Relaxed structures: I4/mcm Mo5Si3(110) on P3121 GeO2(10-11)

1 cell of Mo5Si3(110) on 1 of GeO2(10-11), with [001] along [1-210]; the film is strained by +4.0% and +0.7% in the plane and −1.6% along its normal. The learned potential PET-MAD placed the film on the substrate, for up to three pairs of terminations. DFT then relaxed up to 6 Å on each side of the interface, with the rest of the substrate held and the rest of the film rigid, and the same atoms of each slab alone.

The strained slab of I4/mcm Mo5Si3(110) alone (20 Mo and 12 Si atoms), relaxed in r2SCAN+rVV10:
32
Lattice="4.9275 0 0 -2.4637 7.081 0 0 0 25.6" pbc="T T F"
Si 1.653 6.133 6.574
Mo 1.656 0.253 6.785
Mo -0.815 4.931 6.786
Mo 4.139 1.485 7.733
Mo 1.628 3.701 7.733
Si 1.66 1.432 8.94
Si -0.82 3.753 8.94
Mo -2.051 6.125 9.017
Mo 0.428 6.141 9.017
Mo 4.125 1.551 10.258
Mo 1.643 3.635 10.258
Mo 1.646 0.501 11.316
Mo -0.805 4.685 11.316
Si 1.652 6.134 11.272
Si 0.42 2.593 12.328
Si 2.884 2.593 12.327
Mo 4.116 0.48 13.312
Mo 1.652 4.706 13.311
Si -0.812 6.132 13.419
Mo 1.653 1.541 14.349
Mo -0.81 3.643 14.349
Si 4.119 1.431 15.676
Si 1.649 3.757 15.676
Mo -2.044 6.133 15.657
Mo 0.416 6.135 15.656
Mo 1.655 1.487 17.028
Mo -0.813 3.701 17.03
Mo 4.116 0.44 17.997
Mo 1.655 4.756 17.997
Si -0.808 6.134 17.997
Si 0.417 2.595 18.976
Si 2.882 2.597 18.983

The interface (18 Ge, 20 Mo, 36 O and 12 Si atoms), relaxed in r2SCAN+rVV10:
86
Lattice="4.9275 0 0 -2.4637 7.081 0 0 0 48" pbc="T T F"
O 1.524 1.927 7.083
O -0.445 4.033 7.792
Ge 0.605 2.662 8.234
O 2.32 5.785 8.379
Ge -1.002 5.257 8.83
O -0.179 6.808 8.928
O -0.537 1.62 9.239
Ge 1.492 7.062 9.182
O 1.402 3.348 9.719
O -1.032 4.797 10.54
O 1.804 6.716 11.136
Ge 1.156 2.746 11.312
O 2.004 1.218 11.612
Ge 2.807 5.279 11.774
O -0.425 2.464 11.999
Ge 3.618 1 12.201
O 1.726 4.053 12.345
O -1.168 5.784 13.131
O 3.76 0.464 13.843
O 1.726 2.195 14.629
Ge -1.364 5.299 14.804
O -0.559 3.769 15.094
Ge 2.727 0.869 15.19
O 1.905 5.05 15.285
Ge 1.1 3.521 15.575
O -0.737 6.625 15.75
O 3.76 1.275 16.537
O 1.296 3.035 17.248
O -0.737 4.766 18.035
Ge 3.564 0.789 18.21
O 1.905 6.341 18.499
Ge 0.264 3.441 18.595
O 1.905 0.541 18.691
Ge -1.364 6.092 18.98
O 4.19 2.115 19.155
O 1.296 3.846 19.942
O -1.168 5.607 20.653
O 4.202 0.272 21.501
Ge 1.107 3.378 21.622
O 1.907 1.856 21.959
Ge 2.75 6.018 22.022
O -0.558 3.129 22.056
Ge 3.573 1.615 22.419
O 1.753 4.688 22.557
O -1.099 6.39 23.332
O 3.785 1.235 24.108
Ge -1.305 5.883 25.001
O 1.812 2.938 25.302
O -0.455 4.418 25.395
O 1.948 5.731 25.422
Ge 2.759 1.517 25.482
O 1.77 0.16 25.939
Ge 1.144 4.345 26.229
O 3.869 1.431 26.885
Si -0.177 2.277 27.997
Mo 3.353 0.001 28.827
Mo 0.911 4.373 28.818
Si -1.547 5.704 28.798
Mo 1.048 1.072 29.75
Mo 3.263 3.25 29.828
Si 3.412 0.989 31.111
Si 0.885 3.343 31.125
Mo -0.321 5.701 31.142
Mo 2.153 5.752 31.141
Mo 0.938 1.117 32.432
Mo 3.357 3.26 32.402
Si -1.548 5.729 33.396
Mo 3.379 0.076 33.48
Mo 0.915 4.304 33.481
Si -0.317 2.19 34.464
Si 2.147 2.19 34.464
Mo 0.915 0.076 35.448
Mo 3.378 4.303 35.449
Si 0.915 5.731 35.556
Mo 3.377 1.14 36.497
Mo 0.917 3.24 36.496
Si 0.938 1.03 37.801
Si 3.356 3.348 37.801
Mo -0.31 5.747 37.794
Mo 2.142 5.714 37.788
Mo 3.503 1.092 39.166
Mo 0.797 3.291 39.16
Mo 0.949 0.026 40.064
Mo 3.348 4.35 40.062
Si 0.927 5.734 40.12
Si 2.143 2.19 40.939

The strained slab of I4/mcm Mo5Si3(110) alone (20 Mo and 12 Si atoms), relaxed in r2SCAN+rVV10:
32
Lattice="4.9275 0 0 -2.4637 7.081 0 0 0 26.88" pbc="T T F"
Si -0.329 2.26 6.987
Si -1.561 5.799 7.733
Mo 3.402 0.123 7.874
Mo 0.868 4.398 7.874
Mo 1.06 1.181 8.765
Mo 3.207 3.336 8.764
Si 3.391 1.085 10.117
Si 0.878 3.431 10.117
Mo -0.343 5.754 10.103
Mo 2.147 5.843 10.103
Mo 0.928 1.191 11.39
Mo 3.34 3.326 11.39
Si -1.562 5.799 12.367
Mo 3.366 0.144 12.454
Mo 0.902 4.372 12.455
Si -0.329 2.259 13.438
Si 2.134 2.258 13.438
Mo 0.902 0.145 14.422
Mo 3.366 4.372 14.423
Si 0.902 5.8 14.53
Mo 3.364 1.209 15.471
Mo 0.904 3.309 15.47
Si 0.925 1.098 16.775
Si 3.343 3.417 16.775
Mo -0.322 5.816 16.767
Mo 2.129 5.783 16.762
Mo 3.49 1.161 18.14
Mo 0.784 3.36 18.134
Mo 0.936 0.094 19.038
Mo 3.335 4.418 19.036
Si 0.914 5.803 19.094
Si 2.13 2.258 19.913

The interface (18 Ge, 20 Mo, 36 O and 12 Si atoms), relaxed in r2SCAN+rVV10:
86
Lattice="4.9275 0 0 -2.4637 7.081 0 0 0 48" pbc="T T F"
O 1.524 1.927 7.429
O -0.445 4.033 8.137
Ge 0.605 2.662 8.579
O 2.32 5.785 8.724
Ge -1.002 5.257 9.176
O -0.179 6.808 9.274
Ge 1.492 7.062 9.527
O -0.537 1.62 9.584
O 1.402 3.348 10.065
O -1.032 4.797 10.885
O 1.804 6.716 11.481
Ge 1.156 2.746 11.657
O 2.004 1.218 11.957
Ge 2.807 5.279 12.12
O -0.425 2.464 12.344
Ge 3.618 1 12.546
O 1.726 4.053 12.69
O -1.168 5.784 13.476
O 3.76 0.464 14.188
O 1.726 2.195 14.975
Ge -1.364 5.299 15.149
O -0.559 3.769 15.439
Ge 2.727 0.869 15.535
O 1.905 5.05 15.631
Ge 1.1 3.521 15.92
O -0.737 6.625 16.095
O 3.76 1.275 16.882
O 1.296 3.035 17.593
O -0.737 4.766 18.38
Ge 3.564 0.789 18.555
O 1.905 6.341 18.844
Ge 0.264 3.441 18.94
O 1.905 0.541 19.036
Ge -1.364 6.092 19.325
O 4.19 2.115 19.5
O 1.296 3.846 20.287
O -1.168 5.607 20.998
O 4.197 0.239 21.778
Ge 1.083 3.363 21.956
O 1.877 1.828 22.245
O -0.576 3.097 22.417
Ge 2.733 6.002 22.357
Ge 3.539 1.571 22.692
O 1.749 4.661 22.904
O -1.148 6.378 23.708
O 3.689 1.039 24.341
Ge -1.246 5.653 25.299
O -0.284 4.238 25.506
O 1.931 2.778 25.812
Ge 2.953 1.412 25.858
O 2.073 5.532 25.881
O -0.571 7.044 26.367
Ge 1.124 4.18 26.673
O 4.293 1.12 26.956
Si -0.643 6.944 28.208
Si 4.253 0.062 28.288
Mo 0.6 4.857 29.108
Mo 0.645 2.131 29.247
Si 3.101 3.496 29.21
Mo -1.866 5.895 30.138
Mo 3.001 1.089 30.173
Si 0.519 1.142 31.515
Mo -0.675 3.519 31.528
Mo 1.805 3.496 31.514
Si 0.577 5.859 31.503
Mo 3.025 1.007 32.827
Mo -1.891 6.026 32.795
Si 3.03 3.52 33.762
Mo 0.565 2.094 33.868
Mo 0.566 4.947 33.87
Si -0.666 7.061 34.852
Si 1.798 7.061 34.852
Mo 3.029 2.087 35.844
Mo 3.031 4.955 35.843
Si 0.563 3.521 35.904
Mo 0.566 1.046 36.892
Mo 0.567 5.995 36.892
Si 3.026 1.121 38.21
Mo -0.661 3.52 38.166
Mo 1.79 3.523 38.165
Si -1.898 5.923 38.208
Mo 0.566 1.154 39.465
Mo 0.568 5.893 39.462
Mo 3.029 2.322 40.355
Mo 3.033 4.732 40.354
Si 0.568 3.522 40.562

The strained slab of I4/mcm Mo5Si3(110) alone (20 Mo and 12 Si atoms), relaxed in r2SCAN+rVV10:
32
Lattice="4.9275 0 0 -2.4637 7.081 0 0 0 25.6" pbc="T T F"
Si -0.691 7.052 6.643
Si 1.773 7.053 6.673
Si 3.005 3.511 7.549
Mo 0.563 2.139 7.639
Mo 0.519 4.885 7.64
Mo 2.982 1.089 8.605
Mo -1.902 5.934 8.606
Si 0.537 1.156 9.927
Mo -0.706 3.5 9.932
Mo 1.787 3.522 9.932
Si 0.543 5.867 9.927
Mo 2.993 1.005 11.233
Mo -1.912 6.018 11.233
Si 3.005 3.511 12.182
Mo 0.54 2.084 12.289
Mo 0.54 4.937 12.29
Si -0.691 7.051 13.273
Si 1.772 7.051 13.273
Mo 3.004 2.078 14.264
Si 0.538 3.511 14.325
Mo 3.006 4.946 14.264
Mo 0.541 1.036 15.313
Mo 0.542 5.985 15.313
Si 3 1.111 16.631
Mo -0.686 3.511 16.586
Mo 1.765 3.513 16.585
Si -1.923 5.914 16.629
Mo 0.541 1.144 17.886
Mo 0.543 5.883 17.883
Mo 3.004 2.312 18.775
Mo 3.007 4.723 18.775
Si 0.543 3.512 18.983
